Relaxed crystal structures

CrAs (Pnma), relaxed in PBE:
{"group": "Pnma", "cell": {"a": 5.542, "b": 3.638, "c": 6.144}, "sites": [["Cr", "4c", 0.0111, 0.25, 0.2005], ["As", "4c", 0.1964, 0.25, 0.5824]]}

NaCrAs (P4/nmm), relaxed in PBE:
{"group": "P4/nmm", "origin": 1, "cell": {"a": 3.948, "c": 7.346}, "sites": [["Cr", "2a", 0, 0, 0], ["Na", "2c", 0, 0.5, 0.3571], ["As", "2c", 0, 0.5, 0.787]]}

LiCrAs (P4/nmm), relaxed in PBE:
{"group": "P4/nmm", "origin": 1, "cell": {"a": 3.742, "c": 6.624}, "sites": [["Cr", "2a", 0, 0, 0], ["Li", "2c", 0, 0.5, 0.3458], ["As", "2c", 0, 0.5, 0.7521]]}

Ba3Cr4Mn2As6 (Immm), relaxed in PBE:
{"group": "Immm", "cell": {"a": 12.065, "b": 4, "c": 13.567}, "sites": [["Ba", "2a", 0, 0, 0], ["Ba", "4e", 0.3338, 0, 0], ["Mn", "4j", 0.5, 0, 0.2516], ["Cr", "8m", 0.166, 0, 0.2498], ["As", "4i", 0, 0, 0.3588], ["As", "8m", 0.3326, 0, 0.3597]]}

Ba3Cr4Mn2As6 (I4/mmm), relaxed in PBE:
{"group": "I4/mmm", "cell": {"a": 4.044, "c": 40.226}, "sites": [["Ba", "2a", 0, 0, 0], ["Ba", "4e", 0, 0, 0.3341], ["Mn", "4d", 0, 0.5, 0.25], ["Cr", "8g", 0, 0.5, 0.0826], ["As", "4e", 0, 0, 0.1193], ["As", "4e", 0, 0, 0.4535], ["As", "4e", 0, 0, 0.2138]]}

CrMnAs (P4/nmm), relaxed in PBE:
{"group": "P4/nmm", "origin": 1, "cell": {"a": 3.674, "c": 6.157}, "sites": [["Cr", "2a", 0, 0, 0], ["Mn", "2c", 0, 0.5, 0.3192], ["As", "2c", 0, 0.5, 0.7259]]}

LaCrAs2 (P4/nmm), relaxed in PBE:
{"group": "P4/nmm", "origin": 1, "cell": {"a": 4.011, "c": 10.731}, "sites": [["Cr", "2a", 0, 0, 0], ["As", "2b", 0, 0, 0.5], ["La", "2c", 0, 0.5, 0.2723], ["As", "2c", 0, 0.5, 0.8532]]}

SrLaCr2As4 (P21/m), relaxed in PBE:
{"group": "P2_1/m", "cell": {"a": 8.09, "b": 3.98, "c": 10.97, "beta": 88.75}, "sites": [["La", "2e", 0.1188, 0.25, 0.2687], ["Sr", "2e", 0.616, 0.25, 0.2726], ["Cr", "2e", 0.3727, 0.25, -0.0031], ["Cr", "2e", 0.8779, 0.25, 0.0017], ["As", "2e", 0.125, 0.25, 0.8563], ["As", "2e", 0.6336, 0.25, 0.8613], ["As", "2e", 0.345, 0.25, 0.4918], ["As", "2e", 0.8578, 0.25, 0.4996]]}

BaCrAs2 (Imm2), relaxed in PBE:
{"group": "Imm2", "cell": {"a": 24.002, "b": 3.978, "c": 4.116}, "sites": [["Ba", "4c", 0.1123, 0, 0], ["Cr", "4c", 0.251, 0, 0.4977], ["As", "4c", 0.3127, 0, -0.0023], ["As", "2a", 0, 0, 0.4861], ["As", "2b", 0, 0.5, 0.092]]}
